Relaxed structures from a DFT study of interstitial Na at the antiphase boundary on (110) in SiC (F-43m)

They can include metastable forms and reference structures, such as a clean host or a free molecule. Learned potentials proposed many of the starting structures, and made any amorphous part.

A guest at one site (C176NaSi176, charge +1), relaxed in r2SCAN:
353
Lattice="6.1609 -8.7129 0 6.1609 8.7129 0 0 0 34.0665" pbc="T T T"
Si 4.621 -6.326 0.68
Si 7.701 -6.327 0.68
C 6.161 -5.238 0.685
Si 1.54 -1.97 0.679
Si 4.621 -1.97 0.68
Si 7.701 -1.97 0.683
Si 10.781 -1.97 0.68
C 3.08 -0.882 0.683
C 6.161 -0.881 0.684
C 9.241 -0.881 0.684
Si 4.621 2.387 0.68
Si 7.701 2.387 0.68
C 3.08 3.475 0.685
C 6.161 3.475 0.683
C 9.241 3.475 0.683
C 6.161 7.831 0.683
Si 6.161 -8.503 2.227
Si 3.08 -4.146 2.227
Si 6.161 -4.146 2.228
Si 9.241 -4.146 2.228
C 4.621 -3.059 2.209
C 7.701 -3.059 2.21
Si 3.08 0.21 2.227
Si 6.161 0.21 2.228
Si 9.241 0.21 2.228
C 1.54 1.297 2.209
C 4.621 1.297 2.209
C 7.701 1.297 2.209
C 10.782 1.297 2.209
Si 6.161 4.567 2.227
C 4.621 5.653 2.209
C 7.701 5.653 2.208
Si 4.621 -6.327 3.741
Si 7.701 -6.327 3.741
Si 1.54 -1.97 3.741
Si 4.621 -1.97 3.741
Si 7.701 -1.97 3.742
Si 10.781 -1.97 3.741
Si 4.621 2.386 3.741
Si 7.701 2.387 3.741
C 6.161 -5.241 3.776
C 3.08 -0.884 3.775
C 6.161 -0.884 3.776
C 9.241 -0.884 3.776
C 3.08 3.472 3.776
C 6.161 3.472 3.775
C 9.241 3.472 3.775
C 6.161 7.829 3.775
Si 6.161 -8.5 5.326
Si 3.08 -4.144 5.326
Si 6.161 -4.144 5.326
Si 9.241 -4.144 5.326
C 4.621 -3.063 5.251
C 7.701 -3.063 5.251
Si 3.08 0.212 5.326
Si 6.161 0.213 5.326
Si 9.241 0.213 5.326
C 1.54 1.293 5.251
C 4.621 1.293 5.251
C 7.701 1.293 5.251
C 10.782 1.293 5.251
Si 6.161 4.569 5.326
C 4.621 5.65 5.251
C 7.701 5.65 5.251
Si 4.621 -6.338 6.773
Si 7.701 -6.338 6.772
Si 1.54 -1.981 6.773
Si 4.621 -1.981 6.773
Si 7.701 -1.981 6.772
Si 10.781 -1.981 6.773
Si 4.621 2.375 6.773
Si 7.701 2.375 6.773
C 6.161 -5.245 6.903
C 3.08 -0.889 6.904
C 6.161 -0.888 6.903
C 9.241 -0.888 6.903
C 3.08 3.468 6.903
C 6.161 3.468 6.904
C 9.241 3.468 6.904
C 6.161 7.824 6.904
C 6.161 -4.558 8.387
C 3.08 -0.202 8.388
C 6.161 -0.201 8.387
C 9.241 -0.201 8.387
C 3.08 4.155 8.387
C 6.161 4.155 8.388
C 9.241 4.155 8.388
C 6.161 8.511 8.388
Si 4.621 -3.465 8.516
Si 7.701 -3.465 8.514
Si 1.54 0.891 8.516
Si 4.62 0.892 8.516
Si 7.701 0.892 8.516
Si 10.782 0.892 8.516
Si 4.621 5.248 8.516
Si 7.701 5.248 8.516
Si 6.161 -5.659 9.962
C 4.621 -2.383 10.04
C 7.701 -2.382 10.038
Si 3.08 -1.303 9.963
Si 6.161 -1.302 9.961
Si 9.241 -1.302 9.961
C 1.54 1.973 10.04
C 4.621 1.974 10.04
C 7.701 1.974 10.04
C 10.782 1.974 10.04
Si 3.08 3.054 9.962
Si 6.161 3.054 9.963
Si 9.241 3.054 9.963
C 4.62 6.33 10.04
C 7.701 6.33 10.041
Si 6.161 7.41 9.963
C 6.161 -4.562 11.514
Si 4.621 -3.476 11.548
Si 7.701 -3.476 11.543
C 3.08 -0.206 11.517
C 6.161 -0.205 11.514
C 9.241 -0.205 11.514
Si 1.54 0.88 11.548
Si 4.62 0.88 11.547
Si 7.701 0.881 11.547
Si 10.782 0.88 11.547
C 3.08 4.151 11.514
C 6.161 4.151 11.517
C 9.241 4.151 11.517
Si 4.621 5.237 11.548
Si 7.701 5.237 11.549
C 6.161 8.507 11.517
Si 6.161 -5.657 13.059
C 4.621 -2.387 13.083
C 7.701 -2.385 13.076
Si 3.08 -1.3 13.062
Si 6.16 -1.299 13.058
Si 9.242 -1.299 13.058
C 1.54 1.969 13.083
C 4.62 1.97 13.083
C 7.701 1.97 13.083
C 10.782 1.97 13.083
Si 3.08 3.056 13.059
Si 6.161 3.057 13.062
Si 9.242 3.057 13.062
C 4.62 6.326 13.083
C 7.701 6.326 13.085
Si 6.161 7.413 13.062
C 6.161 -4.564 14.604
Si 4.621 -3.476 14.609
Si 7.701 -3.476 14.596
C 3.08 -0.209 14.61
C 6.16 -0.207 14.605
C 9.242 -0.207 14.605
Si 1.54 0.879 14.61
Si 4.62 0.881 14.608
Si 7.701 0.882 14.609
Si 10.783 0.881 14.608
C 3.08 4.148 14.604
C 6.161 4.148 14.611
C 9.242 4.148 14.611
Si 4.621 5.237 14.609
Si 7.701 5.237 14.612
C 6.161 8.503 14.61
Si 6.162 -5.657 16.138
C 7.701 -2.385 16.131
Si 3.079 -1.301 16.147
Si 6.158 -1.298 16.137
Si 9.244 -1.298 16.137
C 4.619 1.971 16.149
C 10.783 1.971 16.149
Si 3.079 3.055 16.138
Si 6.16 3.058 16.147
Si 9.242 3.058 16.147
Si 6.162 7.412 16.147
C 4.62 -2.389 16.152
C 1.54 1.967 16.151
C 7.701 1.971 16.152
C 4.621 6.324 16.152
C 7.701 6.323 16.156
Si 7.701 -3.485 17.637
C 6.162 -4.568 17.688
Si 4.619 -3.479 17.681
C 3.08 -0.211 17.697
C 6.156 -0.2 17.682
C 9.246 -0.2 17.682
Si 1.54 0.879 17.683
Si 4.617 0.882 17.675
Si 7.701 0.885 17.68
Si 10.786 0.882 17.675
C 3.08 4.145 17.688
C 6.16 4.144 17.701
C 9.242 4.144 17.701
Si 4.622 5.234 17.681
Si 7.701 5.234 17.687
C 6.162 8.502 17.697
C 7.701 -2.336 19.132
Si 6.156 -5.666 19.222
C 4.62 -2.39 19.221
Si 3.078 -1.305 19.233
Si 6.141 -1.282 19.21
Si 9.261 -1.282 19.21
C 1.54 1.963 19.227
C 4.625 1.959 19.225
C 7.701 1.963 19.227
C 10.778 1.959 19.225
Si 3.086 3.047 19.222
Si 6.163 3.053 19.239
Si 9.239 3.053 19.239
C 4.621 6.323 19.221
C 7.701 6.32 19.229
Si 6.163 7.408 19.233
Si 7.701 -3.361 20.597
Si 4.638 0.843 20.732
Si 10.764 0.843 20.732
Si 1.54 0.858 20.75
C 6.134 -4.572 20.77
Si 4.608 -3.475 20.756
C 3.086 -0.219 20.796
C 6.171 -0.228 20.785
C 9.232 -0.228 20.785
Si 7.701 0.872 20.753
C 3.107 4.141 20.77
C 6.166 4.142 20.803
C 9.236 4.142 20.803
Si 4.634 5.238 20.756
Si 7.701 5.237 20.764
C 6.155 8.494 20.796
Na 7.701 -4.58 22.338
C 4.623 -2.392 22.283
C 7.701 -2.364 22.298
C 1.54 1.922 22.279
C 4.717 1.889 22.279
C 10.685 1.889 22.279
C 7.701 1.952 22.282
C 4.618 6.321 22.283
C 7.701 6.325 22.283
Si 5.983 -5.802 22.352
Si 3.082 -1.309 22.357
Si 6.157 -1.299 22.359
Si 9.246 -1.299 22.359
Si 3.258 2.911 22.352
Si 6.196 3.052 22.357
Si 9.206 3.052 22.357
Si 6.159 7.404 22.357
Si 4.608 -3.457 23.823
Si 1.54 0.875 23.825
Si 4.636 0.864 23.844
Si 7.701 0.89 23.825
Si 10.766 0.864 23.844
Si 4.634 5.255 23.823
Si 7.701 5.25 23.814
C 3.084 -0.211 23.946
C 6.164 4.148 23.941
C 9.238 4.148 23.941
C 6.157 8.502 23.946
C 6.149 -4.547 23.982
Si 7.701 -3.314 24.013
C 6.168 -0.212 23.963
C 9.234 -0.212 23.963
C 3.093 4.166 23.982
C 3.08 -0.888 25.439
C 6.162 3.468 25.432
C 9.241 3.468 25.432
C 6.162 7.825 25.439
C 6.158 -5.243 25.453
C 6.148 -0.871 25.46
C 9.254 -0.871 25.46
C 3.083 3.47 25.454
Si 4.62 -6.334 25.577
Si 7.701 -6.34 25.573
Si 1.54 -1.984 25.57
Si 4.615 -1.981 25.579
Si 10.787 -1.981 25.579
Si 4.621 2.379 25.577
Si 7.701 2.376 25.571
Si 7.701 -1.891 25.696
Si 6.164 -8.499 27.026
Si 3.079 -4.144 27.023
Si 6.155 -4.144 27.04
Si 9.247 -4.144 27.04
Si 3.078 0.214 27.026
Si 6.152 0.23 27.042
Si 9.251 0.23 27.042
Si 6.162 4.569 27.023
C 4.619 -3.062 27.096
C 7.701 -3.061 27.128
C 1.54 1.296 27.094
C 4.615 1.302 27.098
C 7.701 1.3 27.095
C 10.787 1.302 27.098
C 4.622 5.651 27.096
C 7.701 5.651 27.09
Si 4.623 -6.322 28.617
Si 7.701 -6.326 28.615
C 6.162 -5.238 28.58
Si 1.54 -1.97 28.61
Si 4.619 -1.969 28.615
Si 7.701 -1.965 28.64
Si 10.783 -1.969 28.615
C 3.08 -0.883 28.57
C 6.16 -0.88 28.577
C 9.242 -0.88 28.577
Si 4.619 2.391 28.617
Si 7.701 2.391 28.615
C 3.079 3.475 28.58
C 6.16 3.475 28.57
C 9.242 3.475 28.57
C 6.161 7.83 28.57
Si 6.161 -8.502 30.128
Si 3.08 -4.144 30.128
Si 6.161 -4.144 30.135
Si 9.241 -4.144 30.135
C 4.621 -3.057 30.14
Si 3.08 0.211 30.128
Si 6.16 0.214 30.134
Si 9.242 0.214 30.134
C 1.54 1.298 30.14
C 4.62 1.299 30.14
C 7.701 1.3 30.14
C 10.782 1.299 30.14
Si 6.161 4.569 30.128
C 4.62 5.655 30.14
C 7.701 5.655 30.137
C 7.701 -3.058 30.154
Si 4.621 -6.326 31.678
Si 7.701 -6.326 31.678
C 6.161 -5.238 31.668
Si 1.54 -1.97 31.676
Si 4.62 -1.969 31.678
Si 7.701 -1.968 31.686
Si 10.782 -1.969 31.678
C 3.08 -0.881 31.665
C 6.161 -0.88 31.668
C 9.242 -0.88 31.668
Si 4.62 2.387 31.678
Si 7.701 2.388 31.677
C 3.08 3.475 31.669
C 6.161 3.476 31.664
C 9.242 3.476 31.664
C 6.161 7.832 31.665
Si 6.161 -8.503 33.212
Si 3.08 -4.146 33.211
Si 6.161 -4.146 33.214
Si 9.241 -4.146 33.214
C 4.621 -3.059 33.208
C 7.701 -3.059 33.213
Si 3.08 0.21 33.212
Si 6.161 0.211 33.214
Si 9.242 0.211 33.214
C 1.54 1.297 33.208
C 4.62 1.298 33.208
C 7.701 1.298 33.208
C 10.782 1.298 33.208
Si 6.161 4.567 33.211
C 4.62 5.654 33.208
C 7.701 5.654 33.206

A guest at one site (C176NaSi176, charge +1), relaxed in r2SCAN:
353
Lattice="6.1609 -8.7129 0 6.1609 8.7129 0 0 0 34.0665" pbc="T T T"
Si 4.618 -6.325 0.644
Si 7.708 -6.325 0.644
Si 1.565 -1.998 0.627
Si 10.762 -1.998 0.627
C 6.163 7.767 0.558
C 6.163 -5.24 0.67
Si 4.626 -1.974 0.654
Si 7.701 -1.974 0.654
C 3.084 -0.887 0.663
C 6.163 -0.882 0.672
C 9.243 -0.887 0.663
Si 4.625 2.383 0.658
Si 7.701 2.383 0.658
C 3.086 3.478 0.668
C 6.163 3.475 0.669
C 9.24 3.478 0.668
Si 6.163 -8.627 2.017
Si 3.068 -4.119 2.189
Si 6.163 -4.137 2.208
Si 9.259 -4.119 2.189
C 4.619 -3.055 2.2
C 7.708 -3.055 2.2
Si 3.096 0.202 2.208
Si 6.163 0.204 2.216
Si 9.231 0.202 2.208
C 1.565 1.296 2.176
C 4.628 1.301 2.203
C 7.699 1.301 2.203
C 10.762 1.297 2.176
Si 6.163 4.569 2.206
C 4.631 5.667 2.187
C 7.696 5.667 2.187
Si 4.45 -6.204 3.742
Si 7.876 -6.204 3.742
Si 1.549 -1.978 3.739
Si 4.622 -1.969 3.739
Si 7.705 -1.969 3.739
Si 10.778 -1.978 3.739
Si 4.658 2.384 3.738
Si 7.669 2.384 3.738
Na 6.163 -7.446 3.76
C 6.163 -5.21 3.776
C 3.083 -0.881 3.775
C 6.163 -0.884 3.775
C 9.244 -0.881 3.775
C 3.172 3.543 3.776
C 6.163 3.489 3.774
C 9.154 3.544 3.776
C 6.163 7.789 3.772
Si 6.163 -4.13 5.342
C 4.618 -3.056 5.26
C 7.709 -3.056 5.26
Si 3.099 0.208 5.34
Si 6.163 0.21 5.332
Si 9.227 0.208 5.34
C 1.574 1.303 5.287
C 4.629 1.301 5.255
C 7.697 1.301 5.255
C 10.752 1.303 5.287
Si 6.163 4.572 5.342
C 4.631 5.665 5.27
C 7.695 5.665 5.27
Si 3.068 -4.115 5.363
Si 9.259 -4.115 5.363
Si 6.163 -8.617 5.534
Si 4.618 -6.33 6.811
Si 7.708 -6.33 6.811
Si 1.569 -2.006 6.819
Si 4.627 -1.982 6.795
Si 7.699 -1.982 6.795
Si 10.757 -2.006 6.819
Si 4.625 2.374 6.792
Si 7.7 2.374 6.792
C 6.163 -5.24 6.917
C 3.086 -0.887 6.922
C 6.163 -0.885 6.915
C 9.24 -0.887 6.922
C 3.086 3.474 6.926
C 6.163 3.471 6.918
C 9.239 3.474 6.926
C 6.163 7.764 7.032
C 6.163 -4.558 8.408
C 3.082 -0.199 8.408
C 6.163 -0.2 8.403
C 9.243 -0.199 8.408
C 3.079 4.152 8.416
C 6.163 4.156 8.406
C 9.247 4.152 8.416
Si 4.624 -3.465 8.545
Si 7.702 -3.465 8.545
Si 4.623 0.893 8.54
Si 7.702 0.893 8.54
C 6.163 8.506 8.459
Si 1.543 0.892 8.559
Si 10.782 0.892 8.559
Si 4.616 5.236 8.559
Si 7.709 5.236 8.559
Si 6.163 -5.657 9.997
Si 3.083 -1.302 9.996
Si 6.163 -1.3 9.991
Si 9.242 -1.302 9.996
Si 3.081 3.052 9.999
Si 6.163 3.053 9.994
Si 9.245 3.052 9.999
Si 6.163 7.406 10.024
C 4.623 -2.382 10.061
C 7.703 -2.382 10.061
C 1.541 1.973 10.071
C 4.622 1.972 10.06
C 7.703 1.972 10.06
C 10.784 1.973 10.071
C 4.622 6.328 10.069
C 7.704 6.328 10.069
C 6.163 -4.561 11.539
C 3.082 -0.205 11.54
C 6.163 -0.205 11.537
C 9.243 -0.205 11.54
C 3.081 4.151 11.541
C 6.163 4.15 11.539
C 9.244 4.151 11.541
Si 4.622 -3.475 11.58
Si 7.703 -3.475 11.58
Si 1.542 0.88 11.588
Si 4.623 0.881 11.579
Si 7.702 0.881 11.579
Si 10.783 0.88 11.587
Si 4.621 5.235 11.585
Si 7.704 5.235 11.585
C 6.163 8.507 11.555
Si 6.162 -5.655 13.096
C 4.622 -2.386 13.106
C 7.702 -2.386 13.106
Si 3.082 -1.3 13.096
Si 6.162 -1.299 13.094
Si 9.243 -1.3 13.096
C 1.541 1.971 13.11
C 4.622 1.97 13.106
C 7.703 1.97 13.106
C 10.783 1.971 13.11
Si 3.082 3.057 13.097
Si 6.162 3.056 13.095
Si 9.243 3.057 13.097
C 4.622 6.326 13.11
C 7.703 6.326 13.11
Si 6.162 7.412 13.105
C 6.162 -4.563 14.633
Si 4.622 -3.475 14.643
Si 7.702 -3.475 14.643
C 3.082 -0.208 14.633
C 6.162 -0.208 14.631
C 9.243 -0.208 14.633
Si 1.541 0.881 14.646
Si 4.622 0.881 14.643
Si 7.702 0.881 14.643
Si 10.783 0.881 14.646
C 3.082 4.149 14.633
C 6.162 4.148 14.632
C 9.243 4.149 14.633
Si 4.622 5.237 14.645
Si 7.703 5.237 14.645
C 6.162 8.505 14.638
Si 6.162 -5.655 16.178
C 4.622 -2.386 16.174
C 7.702 -2.386 16.174
Si 3.082 -1.299 16.178
Si 6.162 -1.299 16.177
Si 9.243 -1.299 16.178
C 1.541 1.97 16.176
C 4.622 1.97 16.174
C 7.702 1.97 16.174
C 10.783 1.97 16.176
Si 3.081 3.058 16.178
Si 6.162 3.057 16.178
Si 9.243 3.058 16.178
C 4.622 6.326 16.176
C 7.702 6.326 16.176
Si 6.162 7.414 16.181
C 6.162 -4.564 17.717
Si 4.622 -3.476 17.712
Si 7.702 -3.476 17.712
C 3.081 -0.208 17.717
C 6.162 -0.208 17.716
C 9.243 -0.208 17.717
Si 1.541 0.881 17.713
Si 4.622 0.881 17.712
Si 7.702 0.881 17.712
Si 10.783 0.881 17.713
C 3.081 4.149 17.717
C 6.162 4.148 17.717
C 9.242 4.149 17.717
Si 4.622 5.237 17.712
Si 7.702 5.237 17.712
C 6.162 8.505 17.719
C 4.622 -2.387 19.242
C 7.702 -2.387 19.242
C 1.541 1.97 19.242
C 4.622 1.969 19.242
C 7.702 1.969 19.242
C 10.783 1.97 19.242
C 4.622 6.326 19.242
C 7.702 6.326 19.242
Si 6.162 -5.656 19.26
Si 3.081 -1.3 19.26
Si 6.162 -1.3 19.259
Si 9.243 -1.3 19.26
Si 3.081 3.056 19.26
Si 6.162 3.056 19.26
Si 9.242 3.056 19.26
Si 6.162 7.413 19.26
C 6.162 -4.563 20.809
Si 4.622 -3.477 20.773
Si 7.702 -3.477 20.773
C 3.081 -0.206 20.809
C 6.162 -0.206 20.809
C 9.243 -0.206 20.809
Si 1.541 0.88 20.773
Si 4.622 0.88 20.773
Si 7.702 0.88 20.773
Si 10.783 0.88 20.773
C 6.162 4.15 20.809
C 3.082 4.15 20.809
C 9.243 4.15 20.809
Si 4.622 5.236 20.773
Si 7.702 5.236 20.773
C 6.162 8.507 20.809
C 4.622 -2.384 22.285
C 7.702 -2.384 22.285
C 1.541 1.972 22.284
C 4.622 1.972 22.285
C 7.702 1.972 22.285
C 10.783 1.972 22.284
C 4.622 6.328 22.284
C 7.702 6.328 22.284
Si 6.162 -5.66 22.358
Si 3.082 -1.304 22.358
Si 6.162 -1.304 22.358
Si 9.243 -1.304 22.358
Si 3.082 3.053 22.358
Si 6.162 3.053 22.358
Si 9.243 3.053 22.358
Si 6.162 7.409 22.357
Si 4.622 -3.467 23.805
Si 7.703 -3.467 23.805
Si 1.541 0.889 23.804
Si 4.622 0.889 23.805
Si 7.703 0.889 23.805
Si 10.783 0.889 23.804
Si 4.622 5.245 23.804
Si 7.703 5.245 23.804
C 6.162 -4.559 23.937
C 3.082 -0.203 23.937
C 6.162 -0.203 23.937
C 9.243 -0.203 23.937
C 3.082 4.153 23.937
C 6.162 4.153 23.937
C 9.243 4.153 23.937
C 6.162 8.509 23.935
C 6.163 -5.247 25.421
C 3.082 -0.891 25.421
C 6.163 -0.891 25.422
C 9.243 -0.891 25.421
C 3.082 3.465 25.421
C 6.163 3.465 25.421
C 9.243 3.465 25.421
C 6.163 7.822 25.418
Si 4.623 -6.341 25.547
Si 7.703 -6.341 25.547
Si 1.542 -1.985 25.547
Si 4.622 -1.984 25.549
Si 7.703 -1.984 25.549
Si 10.783 -1.985 25.547
Si 4.622 2.372 25.549
Si 7.703 2.372 25.549
Si 6.163 -8.504 26.99
Si 3.083 -4.148 26.994
Si 6.163 -4.147 26.995
Si 9.243 -4.148 26.994
Si 3.082 0.209 26.995
Si 6.163 0.209 26.997
Si 9.243 0.209 26.995
Si 6.163 4.564 26.994
C 4.622 -3.067 27.075
C 7.703 -3.067 27.075
C 1.542 1.289 27.072
C 4.622 1.289 27.075
C 7.703 1.289 27.075
C 10.784 1.289 27.072
C 4.622 5.645 27.071
C 7.703 5.645 27.071
C 6.163 -5.244 28.55
C 3.082 -0.889 28.549
C 9.244 -0.889 28.549
C 3.082 3.468 28.549
C 6.163 3.467 28.549
C 9.244 3.468 28.549
C 6.163 7.823 28.54
Si 4.623 -6.33 28.578
Si 7.703 -6.33 28.578
Si 1.543 -1.976 28.577
Si 4.623 -1.974 28.582
Si 7.703 -1.974 28.582
Si 10.783 -1.975 28.577
C 6.163 -0.888 28.552
Si 4.623 2.382 28.581
Si 7.703 2.382 28.581
Si 6.163 -8.508 30.078
Si 3.084 -4.152 30.093
Si 6.163 -4.15 30.095
Si 9.242 -4.152 30.093
C 4.623 -3.063 30.119
C 7.703 -3.063 30.119
Si 3.083 0.205 30.094
Si 6.163 0.205 30.097
Si 9.244 0.205 30.094
C 1.542 1.291 30.113
C 4.623 1.292 30.119
C 7.704 1.292 30.119
C 10.785 1.291 30.113
Si 6.163 4.56 30.093
C 4.622 5.646 30.112
C 7.704 5.646 30.112
Si 4.624 -6.331 31.637
Si 7.703 -6.331 31.637
C 6.163 -5.242 31.644
Si 1.546 -1.978 31.634
Si 4.624 -1.975 31.646
Si 7.702 -1.975 31.646
Si 10.781 -1.978 31.634
C 3.083 -0.886 31.643
C 6.163 -0.885 31.648
C 9.244 -0.886 31.643
Si 4.623 2.379 31.646
Si 7.704 2.379 31.646
C 3.081 3.467 31.641
C 6.163 3.467 31.642
C 9.246 3.467 31.641
C 6.163 7.822 31.618
Si 6.163 -8.502 33.127
Si 3.088 -4.157 33.174
Si 6.163 -4.152 33.182
Si 9.239 -4.157 33.174
C 4.624 -3.064 33.189
C 7.702 -3.064 33.189
Si 3.085 0.205 33.179
Si 6.163 0.206 33.186
Si 9.242 0.205 33.179
C 1.542 1.293 33.18
C 4.623 1.295 33.193
C 7.704 1.295 33.193
C 10.785 1.293 33.18
Si 6.163 4.554 33.177
C 4.617 5.637 33.172
C 7.709 5.637 33.172
